Relaxed structures: Fm-3m MgO(100) on I-42m Cu2CdGeTe4(001)

9 cells of MgO(100) on 2 of Cu2CdGeTe4(001), with [01-1] along [110]; the film is strained by −2.0% and −2.0% in the plane and +1.4% along its normal. The learned potential PET-MAD placed the film on the substrate, for up to three pairs of terminations. DFT then relaxed up to 6 Å on each side of the interface, with the rest of the substrate held and the rest of the film rigid, and the same atoms of each slab alone.

The interface (8 Cd, 16 Cu, 8 Ge, 81 Mg, 81 O and 32 Te atoms), relaxed in r2SCAN+rVV10:
226
Lattice="6.1527 6.1527 0 -6.1527 6.1527 0 0 0 56" pbc="T T F"
Cu -3.073 6.184 7.337
Cu 3.08 6.184 7.337
Te -1.225 1.585 7.377
Te 1.264 4.595 7.379
Te -1.225 7.737 7.377
Te 1.264 10.747 7.379
Cd -3.078 9.22 8.952
Cd 3.074 9.22 8.952
Ge -0.003 6.15 9.068
Ge 6.15 6.15 9.068
Te -1.479 4.692 10.676
Te 4.674 4.692 10.676
Te -4.682 7.609 10.678
Te 1.471 7.609 10.678
Cu 0 3.076 12.01
Cu -3.076 6.153 12.01
Cu 3.076 6.153 12.01
Cu 0 9.229 12.01
Te -1.626 1.626 13.351
Te -4.527 4.527 13.351
Te 1.626 4.527 13.351
Te -1.626 7.779 13.351
Cd 0 0 14.995
Ge -3.076 3.076 14.995
Ge 3.076 3.076 14.995
Cd 0 6.153 14.995
Te 1.626 1.626 16.639
Te -1.626 4.527 16.639
Te 4.527 4.527 16.639
Te 1.626 7.779 16.639
Cu 0 3.076 17.979
Cu -3.076 6.153 17.979
Cu 3.076 6.153 17.979
Cu 0 9.229 17.979
Te -1.45 1.45 19.32
Te -4.702 4.702 19.32
Te 1.45 4.702 19.32
Te -1.45 7.603 19.32
Ge 0 0 20.964
Cd -3.076 3.076 20.964
Cd 3.076 3.076 20.964
Ge 0 6.153 20.964
Te 1.45 1.45 22.608
Te -1.45 4.702 22.608
Te 4.702 4.702 22.608
Te 1.45 7.603 22.608
Cu 0 3.076 23.948
Cu -3.076 6.153 23.948
Cu 3.076 6.153 23.948
Cu 0 9.229 23.948
Te -1.552 1.566 25.249
Te 1.552 4.587 25.249
Te -1.645 7.807 25.292
Te 1.645 10.651 25.292
Ge 3.009 3.151 26.872
Ge 3.143 9.154 26.871
Cd -0.11 6.106 26.991
Cd -6.045 6.198 26.992
Te 4.379 4.701 28.523
Te 1.781 7.594 28.52
Te -1.81 4.521 28.619
Te -4.345 7.785 28.62
Cu 0 9.219 28.568
Cu -0.002 3.076 29.58
O -0.004 3.076 31.616
Mg 4.091 5.122 31.745
O -0.007 7.182 31.746
Mg 2.052 7.184 31.745
O -0.002 11.276 31.746
Mg -0.008 0.989 31.794
Mg -2.091 3.08 31.768
Mg 2.082 3.072 31.769
Mg -4.104 5.124 31.784
O -2.047 5.134 31.794
O 2.036 5.121 31.752
Mg -0.002 5.164 31.794
O -4.115 7.171 31.794
Mg -2.058 7.181 31.784
O 4.107 7.184 31.752
O -2.053 9.219 31.781
Mg -0.005 9.229 31.764
O 2.044 9.239 31.781
O -0.008 1.036 33.889
O -2.041 3.075 33.887
Mg -0.005 3.076 33.928
O 2.031 3.077 33.887
O -4.109 5.127 33.91
Mg -2.058 5.13 33.899
O -0.001 5.117 33.889
Mg 2.051 5.13 33.884
O 4.097 5.128 33.894
Mg -4.104 7.176 33.899
O -2.053 7.178 33.91
Mg -0.002 7.184 33.892
O 2.046 7.177 33.894
Mg 4.092 7.175 33.884
Mg -2.053 9.23 33.89
O -0.005 9.229 33.903
Mg 2.044 9.228 33.89
Mg -0.007 11.274 33.892
Mg -0.006 1.022 36.026
Mg -2.058 3.075 36.025
O -0.005 3.076 36.025
Mg 2.049 3.077 36.025
Mg -4.107 5.126 36.022
O -2.053 5.125 36.023
Mg -0.003 5.13 36.026
O 2.046 5.126 36.02
Mg 4.096 5.128 36.02
O -4.109 7.18 36.023
Mg -2.055 7.179 36.022
O -0.003 7.176 36.022
Mg 2.047 7.177 36.02
O 4.098 7.179 36.02
O -2.058 9.23 36.022
Mg -0.005 9.229 36.02
O 2.048 9.228 36.022
O -0.006 11.281 36.022
O -0.005 1.025 38.149
O -2.056 3.076 38.149
Mg -0.005 3.076 38.149
O 2.046 3.076 38.149
O -4.106 5.127 38.149
Mg -2.056 5.127 38.149
O -0.005 5.127 38.149
Mg 2.046 5.127 38.149
O 4.097 5.127 38.149
Mg -4.106 7.178 38.149
O -2.056 7.178 38.149
Mg -0.005 7.178 38.149
O 2.046 7.178 38.149
Mg 4.097 7.178 38.149
Mg -2.056 9.229 38.149
O -0.005 9.229 38.149
Mg 2.046 9.229 38.149
Mg -0.005 11.28 38.149
Mg -0.005 1.025 40.27
Mg -2.056 3.076 40.27
O -0.005 3.076 40.27
Mg 2.046 3.076 40.27
Mg -4.106 5.127 40.27
O -2.056 5.127 40.27
Mg -0.005 5.127 40.27
O 2.046 5.127 40.27
Mg 4.097 5.127 40.27
O -4.106 7.178 40.27
Mg -2.056 7.178 40.27
O -0.005 7.178 40.27
Mg 2.046 7.178 40.27
O 4.097 7.178 40.27
O -2.056 9.229 40.27
Mg -0.005 9.229 40.27
O 2.046 9.229 40.27
O -0.005 11.28 40.27
O -0.005 1.025 42.39
O -2.056 3.076 42.39
Mg -0.005 3.076 42.39
O 2.046 3.076 42.39
O -4.106 5.127 42.39
Mg -2.056 5.127 42.39
O -0.005 5.127 42.39
Mg 2.046 5.127 42.39
O 4.097 5.127 42.39
Mg -4.106 7.178 42.39
O -2.056 7.178 42.39
Mg -0.005 7.178 42.39
O 2.046 7.178 42.39
Mg 4.097 7.178 42.39
Mg -2.056 9.229 42.39
O -0.005 9.229 42.39
Mg 2.046 9.229 42.39
Mg -0.005 11.28 42.39
Mg -0.006 1.024 44.514
Mg -2.056 3.075 44.514
O -0.006 3.075 44.495
Mg 2.045 3.075 44.514
Mg -4.107 5.125 44.514
O -2.057 5.126 44.495
Mg -0.006 5.125 44.514
O 2.045 5.126 44.495
Mg 4.096 5.125 44.514
O -4.108 7.177 44.495
Mg -2.056 7.176 44.514
O -0.006 7.177 44.495
Mg 2.045 7.176 44.514
O 4.096 7.177 44.495
O -2.057 9.227 44.495
Mg -0.006 9.227 44.514
O 2.045 9.227 44.495
O -0.006 11.278 44.495
O -0.006 1.023 46.611
O -2.057 3.074 46.611
Mg -0.006 3.074 46.631
O 2.044 3.074 46.611
O -4.108 5.125 46.611
Mg -2.057 5.125 46.631
O -0.007 5.125 46.611
Mg 2.045 5.125 46.631
O 4.095 5.125 46.611
Mg -4.108 7.175 46.631
O -2.057 7.176 46.611
Mg -0.006 7.175 46.631
O 2.044 7.176 46.611
Mg 4.096 7.175 46.631
Mg -2.057 9.226 46.631
O -0.007 9.226 46.611
Mg 2.045 9.226 46.631
Mg -0.006 11.277 46.631
Mg -0.006 1.022 48.743
Mg -2.057 3.072 48.743
Mg 2.045 3.072 48.743
Mg -4.108 5.123 48.743
Mg -0.006 5.123 48.743
Mg 4.096 5.123 48.743
Mg -2.057 7.174 48.743
Mg 2.045 7.174 48.743
Mg -0.006 9.225 48.743
O -0.006 3.073 48.755
O -2.057 5.124 48.755
O 2.045 5.124 48.755
O -4.108 7.175 48.755
O -0.006 7.175 48.755
O 4.096 7.175 48.755
O -2.057 9.226 48.755
O 2.045 9.226 48.755
O -0.006 11.277 48.755

The strained slab of Fm-3m MgO(100) alone (81 Mg and 81 O atoms), relaxed in r2SCAN+rVV10:
162
Lattice="6.1527 6.1527 0 -6.1527 6.1527 0 0 0 30.24" pbc="T T F"
Mg -0.003 1.026 6.635
Mg -2.054 3.077 6.635
O -0.003 3.077 6.596
Mg 2.047 3.077 6.635
Mg -4.105 5.128 6.635
O -2.054 5.128 6.596
Mg -0.003 5.128 6.635
O 2.047 5.128 6.596
Mg 4.098 5.128 6.635
O -4.105 7.179 6.596
Mg -2.054 7.179 6.635
O -0.003 7.179 6.596
Mg 2.048 7.179 6.635
O 4.098 7.179 6.596
O -2.054 9.23 6.596
Mg -0.003 9.23 6.635
O 2.047 9.23 6.596
O -0.003 11.281 6.596
O -0.003 1.026 8.749
O -2.054 3.077 8.749
Mg -0.003 3.077 8.742
O 2.047 3.077 8.749
O -4.105 5.128 8.749
Mg -2.054 5.128 8.742
O -0.003 5.128 8.749
Mg 2.047 5.128 8.742
O 4.098 5.128 8.749
Mg -4.105 7.179 8.742
O -2.054 7.179 8.749
Mg -0.003 7.179 8.742
O 2.048 7.179 8.749
Mg 4.098 7.179 8.742
Mg -2.054 9.23 8.742
O -0.003 9.23 8.749
Mg 2.047 9.23 8.742
Mg -0.003 11.281 8.742
Mg -0.003 1.026 10.873
Mg -2.054 3.077 10.873
O -0.003 3.077 10.873
Mg 2.048 3.077 10.873
Mg -4.105 5.128 10.873
O -2.054 5.128 10.873
Mg -0.003 5.128 10.873
O 2.048 5.128 10.873
Mg 4.099 5.128 10.873
O -4.105 7.179 10.873
Mg -2.054 7.179 10.873
O -0.003 7.179 10.873
Mg 2.048 7.179 10.873
O 4.098 7.179 10.873
O -2.054 9.23 10.873
Mg -0.003 9.23 10.873
O 2.048 9.23 10.873
O -0.003 11.281 10.873
O -0.003 1.027 12.999
O -2.054 3.078 12.999
Mg -0.003 3.078 12.999
O 2.048 3.078 12.999
O -4.105 5.128 12.999
Mg -2.054 5.128 12.999
O -0.003 5.128 12.999
Mg 2.048 5.128 12.999
O 4.099 5.128 12.999
Mg -4.105 7.179 12.999
O -2.054 7.179 12.999
Mg -0.003 7.179 12.999
O 2.048 7.179 12.999
Mg 4.099 7.179 12.999
Mg -2.054 9.23 12.999
O -0.003 9.23 12.999
Mg 2.048 9.23 12.999
Mg -0.003 11.281 12.999
Mg -0.003 1.027 15.12
Mg -2.054 3.078 15.12
O -0.003 3.078 15.12
Mg 2.048 3.078 15.12
Mg -4.105 5.128 15.12
O -2.054 5.128 15.12
Mg -0.003 5.128 15.12
O 2.048 5.128 15.12
Mg 4.099 5.128 15.12
O -4.105 7.179 15.12
Mg -2.054 7.179 15.12
O -0.003 7.179 15.12
Mg 2.048 7.179 15.12
O 4.099 7.179 15.12
O -2.054 9.23 15.12
Mg -0.003 9.23 15.12
O 2.048 9.23 15.12
O -0.003 11.281 15.12
O -0.003 1.027 17.241
O -2.054 3.078 17.241
Mg -0.003 3.078 17.241
O 2.048 3.078 17.241
O -4.105 5.128 17.241
Mg -2.054 5.128 17.241
O -0.003 5.128 17.241
Mg 2.048 5.128 17.241
O 4.099 5.128 17.241
Mg -4.105 7.179 17.241
O -2.054 7.179 17.241
Mg -0.003 7.179 17.241
O 2.048 7.179 17.241
Mg 4.099 7.179 17.241
Mg -2.054 9.23 17.241
O -0.003 9.23 17.241
Mg 2.048 9.23 17.241
Mg -0.003 11.281 17.241
O -0.004 3.076 19.345
O -2.055 5.127 19.345
O 2.047 5.127 19.345
O -4.106 7.178 19.345
O -0.004 7.178 19.345
O 4.098 7.178 19.345
O -2.055 9.229 19.345
O 2.047 9.229 19.345
O -0.004 11.28 19.345
Mg -0.004 1.025 19.365
Mg -2.055 3.076 19.365
Mg 2.047 3.076 19.365
Mg -4.106 5.127 19.365
Mg -0.004 5.127 19.365
Mg 4.098 5.127 19.365
Mg -2.055 7.178 19.365
Mg 2.047 7.178 19.365
Mg -0.004 9.229 19.365
O -0.005 1.024 21.462
O -2.056 3.075 21.462
Mg -0.005 3.075 21.481
O 2.046 3.075 21.462
O -4.107 5.126 21.462
Mg -2.055 5.126 21.481
O -0.005 5.126 21.462
Mg 2.046 5.126 21.481
O 4.097 5.126 21.462
Mg -4.106 7.177 21.481
O -2.056 7.177 21.462
Mg -0.005 7.177 21.481
O 2.046 7.177 21.462
Mg 4.097 7.177 21.481
Mg -2.055 9.228 21.481
O -0.005 9.228 21.462
Mg 2.046 9.228 21.481
Mg -0.005 11.279 21.481
Mg -0.004 1.023 23.594
Mg -2.055 3.074 23.594
O -0.004 3.074 23.606
Mg 2.046 3.074 23.594
Mg -4.106 5.125 23.594
O -2.055 5.125 23.606
Mg -0.004 5.125 23.594
O 2.047 5.125 23.606
Mg 4.097 5.125 23.594
O -4.106 7.176 23.606
Mg -2.055 7.176 23.594
O -0.004 7.176 23.606
Mg 2.046 7.176 23.594
O 4.097 7.176 23.606
O -2.055 9.227 23.606
Mg -0.004 9.227 23.594
O 2.047 9.227 23.606
O -0.004 11.278 23.606
